Relaxed surfaces of BaTaO3 (Pm-3m)

Miller indices refer to the conventional cell with roughly a = 4.1 Å. A slab's termination, or an adsorbate's site, needn't be the most stable one. Unless it was free, the lattice is the bulk crystal's, which may come from another functional.

A (100) slab (6 Ba, 18 O and 6 Ta atoms), relaxed in RPBE:
30
Lattice="4.1495 0 0 0 8.299 0 0 0 28.2484" pbc="T T F"
O 2.075 6.518 7.984
Ba 0 8.297 7.954
Ta 2.075 6.223 9.809
O 2.075 4.138 9.938
O 0 2.092 9.982
Ta 2.075 2.184 10.03
O 0 6.259 10.001
O 2.075 8.259 10.084
Ba 0 4.183 11.983
Ba 0 8.25 12.01
O 2.075 1.938 12.073
O 2.075 6.132 12.086
O 0 2.029 14.121
Ta 2.075 2.036 14.127
O 2.075 4.078 14.096
O 0 6.179 14.127
Ta 2.075 6.186 14.122
O 2.075 8.228 14.152
O 2.075 1.982 16.162
Ba 0 4.101 16.239
O 2.075 6.088 16.176
Ba 0 0.033 16.266
O 0 2.11 18.248
O 2.075 4.11 18.165
Ta 2.075 6.333 18.218
O 0 6.241 18.266
O 2.075 8.287 18.31
Ta 2.075 2.073 18.439
O 2.075 2.369 20.265
Ba 0 4.147 20.294

A (100) slab with H added as an adsorbate (12 Ba, 1 H, 36 O and 12 Ta atoms), relaxed in RPBE with the first 36 atoms held:
61
Lattice="8.299 0 0 0 8.299 0 0 0 28.2484" pbc="T T F"
O 2.075 6.518 6.734
O 6.224 6.518 6.734
Ba 0 8.297 6.704
Ba 4.149 8.297 6.704
Ta 2.075 6.223 8.559
Ta 6.224 6.223 8.559
O 0 2.092 8.732
O 4.149 2.092 8.732
O 2.075 4.138 8.688
O 6.224 4.138 8.688
Ta 2.075 2.184 8.78
Ta 6.224 2.184 8.78
O 0 6.259 8.751
O 4.149 6.259 8.751
O 2.075 8.259 8.834
O 6.224 8.259 8.834
Ba 0 4.183 10.733
Ba 4.149 4.183 10.733
O 2.075 1.938 10.823
O 6.224 1.938 10.823
O 2.075 6.132 10.836
O 6.224 6.132 10.836
Ba 0 8.25 10.76
Ba 4.149 8.25 10.76
O 2.075 4.078 12.846
O 6.224 4.078 12.846
O 0 2.029 12.871
Ta 2.075 2.036 12.877
O 4.149 2.029 12.871
Ta 6.224 2.036 12.877
O 0 6.179 12.877
Ta 2.075 6.186 12.872
O 4.149 6.179 12.877
Ta 6.224 6.186 12.872
O 2.075 8.228 12.902
O 6.224 8.228 12.902
O 2.075 2.003 14.939
O 6.224 1.975 14.915
O 6.224 6.081 14.924
O 2.075 6.186 14.925
Ba 4.158 4.084 14.978
Ba 8.291 4.084 14.978
Ba 0.007 8.289 15.014
Ba 4.143 8.289 15.014
O 6.224 4.08 16.893
O 2.075 4.159 16.946
O 0.001 2.071 16.985
O 4.148 2.071 16.985
Ta 2.075 6.222 17.002
O 4.166 6.185 17.022
O 8.283 6.185 17.023
Ta 6.224 6.3 16.969
O 2.075 8.25 17.028
O 6.224 8.255 17.053
Ta 2.075 1.974 17.155
Ta 6.224 2.042 17.162
H 2.075 5.919 18.913
O 2.075 2.339 18.974
O 6.224 2.36 18.995
Ba 4.156 4.086 19.027
Ba 8.294 4.085 19.027

A (210) slab with H added as an adsorbate (10 Ba, 1 H, 30 O and 10 Ta atoms), relaxed in RPBE with the first 28 atoms held:
51
Lattice="8.299 0 0 0 9.2785 0 0 0 25.0785" pbc="T T F"
O 2.026 0.621 6.682
Ba 0.332 5.688 6.694
Ba 4.082 2.058 7.668
O 6.319 3.438 7.702
O 1.954 3.694 7.746
O 4.17 8.254 7.737
Ta 2.237 8.383 7.703
O 8.174 8.217 7.824
O 6.244 6.162 7.89
Ta 6.229 8.097 7.944
Ba 0.061 1.78 8.262
O 2.055 6.443 8.693
Ta 6.22 4.531 9.228
O 6.121 0.272 9.284
Ta 2.114 4.614 9.42
O 4.155 4.585 9.399
O 8.268 4.679 9.421
O 1.985 9.193 9.548
O 6.219 2.846 10.385
O 2.049 2.742 10.457
Ba 0.067 7.394 10.524
Ba 4.094 7.396 10.526
O 8.244 0.955 11.24
O 6.207 5.667 11.164
Ta 2.03 0.894 11.322
O 4.094 0.901 11.338
Ta 6.18 0.962 11.256
O 2.057 5.467 11.414
Ba 4.191 3.728 12.064
Ba 8.228 3.722 12.073
O 6.198 8.387 12.098
O 2.053 8.297 12.201
O 6.2 1.903 13.034
O 4.107 6.445 13.141
Ta 6.25 6.528 13.154
O 8.291 6.557 13.173
O 2.01 1.59 13.296
Ta 2.052 6.6 13.332
O 6.175 4.685 13.881
Ba 4.202 0.111 14.256
Ta 2.014 3.039 14.644
O 2.049 4.973 14.679
O 0.002 2.855 14.798
O 4.054 2.984 14.803
O 6.079 7.432 14.809
Ba 8.25 9.155 14.779
Ta 6.274 2.821 14.923
O 2.207 7.672 14.881
O 6.171 1.199 15.788
Ba 4.328 5.58 15.878
H 6.165 3.909 16.459

A (210) slab with H added as an adsorbate (10 Ba, 1 H, 30 O and 10 Ta atoms), relaxed in RPBE with the first 28 atoms held:
51
Lattice="8.299 0 0 0 9.2785 0 0 0 25.0785" pbc="T T F"
O 2.026 0.621 6.682
Ba 0.332 5.688 6.694
Ba 4.082 2.058 7.668
O 6.319 3.438 7.702
O 1.954 3.694 7.746
O 4.17 8.254 7.737
Ta 2.237 8.383 7.703
O 8.174 8.217 7.824
O 6.244 6.162 7.89
Ta 6.229 8.097 7.944
Ba 0.061 1.78 8.262
O 2.055 6.443 8.693
Ta 6.22 4.531 9.228
O 6.121 0.272 9.284
Ta 2.114 4.614 9.42
O 4.155 4.585 9.399
O 8.268 4.679 9.421
O 1.985 9.193 9.548
O 6.219 2.846 10.385
O 2.049 2.742 10.457
Ba 0.067 7.394 10.524
Ba 4.094 7.396 10.526
O 8.244 0.955 11.24
O 6.207 5.667 11.164
Ta 2.03 0.894 11.322
O 4.094 0.901 11.338
Ta 6.18 0.962 11.256
O 2.057 5.467 11.414
Ba 4.184 3.708 12.113
Ba 8.256 3.715 12.123
O 6.192 8.388 12.108
O 2.066 8.291 12.24
O 6.13 1.933 13.036
O 4.136 6.432 13.12
O 2.037 1.704 13.197
Ta 6.247 6.505 13.153
O 8.29 6.544 13.171
Ta 2.049 6.555 13.284
O 6.211 4.662 13.915
O 2.071 4.695 14.218
Ba 4.151 0.027 14.339
Ta 2.046 2.832 14.79
O 6.082 7.398 14.846
Ta 6.335 2.688 14.903
O 0.009 2.755 14.906
O 4.065 2.847 14.869
O 2.215 7.437 14.954
Ba 8.245 8.93 15.154
Ba 4.376 5.441 15.808
O 6.177 1.146 15.903
H 2.082 1.277 15.923

A (210) slab (10 Ba, 30 O and 10 Ta atoms), relaxed in RPBE with the first 28 atoms held:
50
Lattice="8.299 0 0 0 9.2785 0 0 0 25.0785" pbc="T T F"
O 2.026 0.621 6.682
Ba 0.332 5.688 6.694
Ba 4.082 2.058 7.668
O 6.319 3.438 7.702
O 1.954 3.694 7.746
O 4.17 8.254 7.737
Ta 2.237 8.383 7.703
O 8.174 8.217 7.824
O 6.244 6.162 7.89
Ta 6.229 8.097 7.944
Ba 0.061 1.78 8.262
O 2.055 6.443 8.693
Ta 6.22 4.531 9.228
O 6.121 0.272 9.284
Ta 2.114 4.614 9.42
O 4.155 4.585 9.399
O 8.268 4.679 9.421
O 1.985 9.193 9.548
O 6.219 2.846 10.385
O 2.049 2.742 10.457
Ba 0.067 7.394 10.524
Ba 4.094 7.396 10.526
O 8.244 0.955 11.24
O 6.207 5.667 11.164
Ta 2.03 0.894 11.322
O 4.094 0.901 11.338
Ta 6.18 0.962 11.256
O 2.057 5.467 11.414
Ba 8.244 3.739 12.049
Ba 4.216 3.736 12.053
O 6.2 8.39 12.122
O 2.069 8.286 12.192
O 6.133 1.936 13.031
O 0.005 6.546 13.177
O 4.118 6.45 13.156
Ta 6.263 6.519 13.157
O 1.97 1.583 13.294
Ta 2.072 6.601 13.348
O 6.205 4.687 13.884
Ba 4.21 0.075 14.313
Ta 2.081 3.042 14.633
O 2.095 4.974 14.698
O 0.021 2.882 14.844
O 4.023 2.918 14.753
O 6.1 7.438 14.827
Ta 6.39 2.752 14.875
O 2.169 7.697 14.872
Ba 8.23 9.078 14.877
O 6.176 1.232 15.889
Ba 4.481 5.445 15.885

A (310) slab (7 Ba, 21 O and 7 Ta atoms), relaxed in RPBE with the first 15 atoms held:
35
Lattice="4.1495 0 0 0 13.1218 0 0 0 24.3292" pbc="T T F"
O 2.075 5.905 10.524
O 2.075 12.466 10.524
O 0 3.937 11.18
Ta 2.075 3.937 11.18
Ba 0 10.497 11.18
O 2.075 1.968 11.837
O 2.075 8.529 11.837
O 0 0 12.493
Ta 2.075 0 12.493
Ba 0 6.561 12.493
O 2.075 4.593 13.149
O 2.075 11.154 13.149
Ba 0 2.624 13.805
O 0 9.185 13.805
Ta 2.075 9.185 13.805
O 2.075 0.345 7.863
O 2.075 7.011 8.068
Ba 0 5.392 8.547
O 0 11.72 8.689
Ta 2.075 11.816 8.712
O 2.075 9.798 9.226
Ba 0 1.456 9.338
O 2.075 3.404 9.284
Ta 2.075 7.883 9.717
O 0 7.842 9.915
O 2.075 7.271 14.424
O 2.075 0.657 14.559
O 0 5.065 15.209
Ba 0 11.831 15.214
Ta 2.075 4.839 15.34
O 2.075 9.917 15.619
Ta 2.075 1.93 16.239
O 0 1.635 16.296
Ba 0 7.594 16.268
O 2.075 3.731 16.938

A (310) slab (7 Ba, 21 O and 7 Ta atoms), relaxed in RPBE with the first 17 atoms held:
35
Lattice="4.1495 0 0 0 13.1218 0 0 0 24.3292" pbc="T T F"
O 2.075 0.345 6.613
O 2.075 7.011 6.818
Ba 0 5.392 7.297
O 0 11.72 7.439
Ta 2.075 11.816 7.462
O 2.075 3.404 8.034
O 2.075 9.798 7.976
Ba 0 1.456 8.088
Ta 2.075 7.883 8.467
O 0 7.842 8.665
O 2.075 5.905 9.274
O 2.075 12.466 9.274
O 0 3.937 9.93
Ta 2.075 3.937 9.93
Ba 0 10.497 9.93
O 2.075 1.968 10.587
O 2.075 8.529 10.587
Ta 2.075 0.022 11.248
Ba 0 6.557 11.262
O 0 13.108 11.269
O 2.075 4.597 11.89
O 2.075 11.187 11.861
Ba 0 2.636 12.346
O 0 9.179 12.567
Ta 2.075 9.181 12.615
O 2.075 0.674 13.248
O 2.075 7.281 13.202
O 0 5.058 13.915
Ba 0 11.857 13.954
Ta 2.075 4.822 14.059
O 2.075 9.97 14.376
O 0 1.651 14.933
Ta 2.075 1.933 14.89
Ba 0 7.523 15.073
O 2.075 3.714 15.642

A (310) slab (7 Ba, 21 O and 7 Ta atoms), relaxed in RPBE with the first 18 atoms held:
35
Lattice="4.1495 0 0 0 13.1218 0 0 0 24.3292" pbc="T T F"
O 2.075 3.731 6.142
O 0 1.635 6.783
Ta 2.075 1.93 6.84
Ba 0 7.594 6.811
O 2.075 9.917 7.46
Ta 2.075 4.839 7.739
O 0 5.065 7.87
Ba 0 11.831 7.865
O 2.075 0.657 8.52
O 2.075 7.271 8.655
Ba 0 2.624 9.274
O 0 9.185 9.274
Ta 2.075 9.185 9.274
O 2.075 4.593 9.93
O 2.075 11.154 9.93
O 0 0 10.587
Ta 2.075 0 10.587
Ba 0 6.561 10.587
O 2.075 1.926 11.319
O 2.075 8.584 11.262
O 0 3.948 11.902
Ta 2.075 3.925 11.894
Ba 0 10.416 11.905
O 2.075 5.933 12.438
O 2.075 12.381 12.493
O 0 7.818 13.163
Ta 2.075 7.85 13.352
Ba 0 1.428 13.707
O 2.075 3.457 13.803
O 2.075 9.762 13.886
Ta 2.075 11.786 14.327
O 0 11.707 14.357
Ba 0 5.35 14.526
O 2.075 6.943 14.982
O 2.075 0.339 15.142

A (310) slab with H added as an adsorbate (14 Ba, 1 H, 42 O and 14 Ta atoms), relaxed in RPBE with the first 34 atoms held:
71
Lattice="8.299 0 0 0 13.1218 0 0 0 24.3292" pbc="T T F"
O 2.075 0.345 6.613
O 6.224 0.345 6.613
O 2.075 7.011 6.818
O 6.224 7.011 6.818
Ba 0 5.392 7.297
Ba 4.149 5.392 7.297
O 0 11.72 7.439
O 4.149 11.72 7.439
Ta 2.075 11.816 7.462
Ta 6.224 11.816 7.462
O 2.075 3.404 8.034
O 6.224 3.404 8.034
O 2.075 9.798 7.976
O 6.224 9.798 7.976
Ba 0 1.456 8.088
Ba 4.149 1.456 8.088
Ta 2.075 7.883 8.467
Ta 6.224 7.883 8.467
O 0 7.842 8.665
O 4.149 7.842 8.665
O 2.075 5.905 9.274
O 6.224 5.905 9.274
O 2.075 12.466 9.274
O 6.224 12.466 9.274
O 0 3.937 9.93
Ta 2.075 3.937 9.93
O 4.149 3.937 9.93
Ta 6.224 3.937 9.93
Ba 0 10.497 9.93
Ba 4.149 10.497 9.93
O 2.075 1.968 10.587
O 6.224 1.968 10.587
O 2.075 8.529 10.587
O 6.224 8.529 10.587
Ta 2.072 0.024 11.273
Ta 6.219 0.013 11.261
Ba 4.151 6.566 11.26
Ba 8.295 6.564 11.262
O 4.146 13.104 11.276
O 8.296 13.106 11.28
O 6.22 11.18 11.848
O 2.073 4.612 11.883
O 6.223 4.598 11.891
O 2.073 11.154 11.851
Ba 0.03 2.616 12.352
Ba 4.132 2.615 12.351
Ta 2.071 9.195 12.606
O 4.149 9.185 12.562
Ta 6.223 9.212 12.627
O 8.297 9.182 12.565
O 2.07 0.679 13.168
O 2.074 7.296 13.195
O 6.22 7.296 13.205
O 6.205 0.68 13.254
O 0.01 5.041 13.921
O 4.134 5.045 13.924
Ta 2.07 4.801 14.061
Ta 6.214 4.825 14.059
Ba 0.097 11.942 14.08
Ba 4.071 11.916 14.07
O 2.08 9.931 14.389
O 6.219 9.958 14.393
Ta 6.28 1.927 14.89
O 4.132 1.649 14.954
O 8.245 1.629 14.963
Ta 2.143 1.824 14.986
Ba 8.289 7.539 15.049
Ba 4.131 7.563 15.042
O 2.069 3.665 15.613
O 6.205 3.718 15.635
H 2.057 13.114 15.644

A (310) slab with H added as an adsorbate (14 Ba, 1 H, 42 O and 14 Ta atoms), relaxed in RPBE with the first 34 atoms held:
71
Lattice="8.299 0 0 0 13.1218 0 0 0 24.3292" pbc="T T F"
O 2.075 0.345 6.613
O 6.224 0.345 6.613
O 2.075 7.011 6.818
O 6.224 7.011 6.818
Ba 0 5.392 7.297
Ba 4.149 5.392 7.297
O 0 11.72 7.439
O 4.149 11.72 7.439
Ta 2.075 11.816 7.462
Ta 6.224 11.816 7.462
O 2.075 3.404 8.034
O 6.224 3.404 8.034
O 2.075 9.798 7.976
O 6.224 9.798 7.976
Ba 0 1.456 8.088
Ba 4.149 1.456 8.088
Ta 2.075 7.883 8.467
Ta 6.224 7.883 8.467
O 0 7.842 8.665
O 4.149 7.842 8.665
O 2.075 5.905 9.274
O 6.224 5.905 9.274
O 2.075 12.466 9.274
O 6.224 12.466 9.274
O 0 3.937 9.93
Ta 2.075 3.937 9.93
O 4.149 3.937 9.93
Ta 6.224 3.937 9.93
Ba 0 10.497 9.93
Ba 4.149 10.497 9.93
O 2.075 1.968 10.587
O 6.224 1.968 10.587
O 2.075 8.529 10.587
O 6.224 8.529 10.587
Ta 2.074 0.026 11.241
Ta 6.224 0.021 11.244
Ba 4.158 6.555 11.261
Ba 8.289 6.555 11.262
O 4.149 13.108 11.269
O 8.298 13.108 11.267
O 2.075 4.537 11.949
O 6.224 4.603 11.89
O 2.073 11.187 11.875
O 6.224 11.18 11.876
Ba 4.166 2.63 12.343
Ba 8.287 2.632 12.344
Ta 2.073 9.194 12.6
O 4.15 9.181 12.557
Ta 6.223 9.188 12.601
O 8.297 9.181 12.558
O 2.072 0.705 13.236
O 2.073 7.285 13.205
O 6.224 7.274 13.184
O 6.223 0.654 13.258
O 4.18 5.055 13.929
O 8.268 5.05 13.927
Ba 4.153 11.888 13.935
Ba 8.292 11.883 13.932
Ta 2.074 4.789 14.085
Ta 6.221 4.834 14.072
O 2.075 9.947 14.379
O 6.223 9.91 14.396
O 4.159 1.649 14.938
O 8.28 1.647 14.943
Ta 6.237 1.899 14.909
Ta 2.088 1.982 14.875
Ba 4.164 7.581 15.018
Ba 8.277 7.577 15.018
H 2.073 6.112 15.474
O 6.22 3.697 15.636
O 2.074 3.69 15.716

A (310) slab with H added as an adsorbate (14 Ba, 1 H, 42 O and 14 Ta atoms), relaxed in RPBE with the first 36 atoms held:
71
Lattice="8.299 0 0 0 13.1218 0 0 0 24.3292" pbc="T T F"
O 2.075 3.731 6.142
O 6.224 3.731 6.142
O 0 1.635 6.783
O 4.149 1.635 6.783
Ta 2.075 1.93 6.84
Ta 6.224 1.93 6.84
Ba 0 7.594 6.811
Ba 4.149 7.594 6.811
O 2.075 9.917 7.46
O 6.224 9.917 7.46
Ta 2.075 4.839 7.739
Ta 6.224 4.839 7.739
O 0 5.065 7.87
O 4.149 5.065 7.87
Ba 0 11.831 7.865
Ba 4.149 11.831 7.865
O 2.075 0.657 8.52
O 6.224 0.657 8.52
O 2.075 7.271 8.655
O 6.224 7.271 8.655
Ba 0 2.624 9.274
Ba 4.149 2.624 9.274
O 0 9.185 9.274
Ta 2.075 9.185 9.274
O 4.149 9.185 9.274
Ta 6.224 9.185 9.274
O 2.075 4.593 9.93
O 6.224 4.593 9.93
O 2.075 11.154 9.93
O 6.224 11.154 9.93
O 0 0 10.587
Ta 2.075 0 10.587
O 4.149 0 10.587
Ta 6.224 0 10.587
Ba 0 6.561 10.587
Ba 4.149 6.561 10.587
O 2.075 8.568 11.228
O 6.224 8.581 11.246
O 6.224 1.92 11.305
O 2.075 1.95 11.262
Ta 2.075 3.934 11.885
Ta 6.224 3.927 11.899
O 0 3.959 11.888
O 4.149 3.958 11.888
Ba 0.044 10.47 11.955
Ba 4.097 10.469 11.954
O 2.075 5.947 12.42
O 6.224 5.942 12.416
O 2.071 12.422 12.413
O 6.227 12.379 12.506
O 0.002 7.808 13.146
O 4.149 7.81 13.147
Ta 2.076 7.857 13.337
Ta 6.225 7.862 13.333
Ba 0.041 1.345 13.622
Ba 4.1 1.345 13.619
O 2.074 3.465 13.775
O 6.223 3.483 13.788
O 2.077 9.772 13.757
O 6.23 9.753 13.852
Ta 6.206 11.793 14.361
Ba 4.155 5.338 14.535
Ba 8.296 5.338 14.535
O 0.002 11.664 14.471
O 4.161 11.666 14.464
Ta 2.053 11.695 14.662
O 2.078 0.39 15.004
O 6.225 6.94 14.953
O 2.075 6.951 14.959
O 6.23 0.373 15.082
H 2.064 11.079 16.346
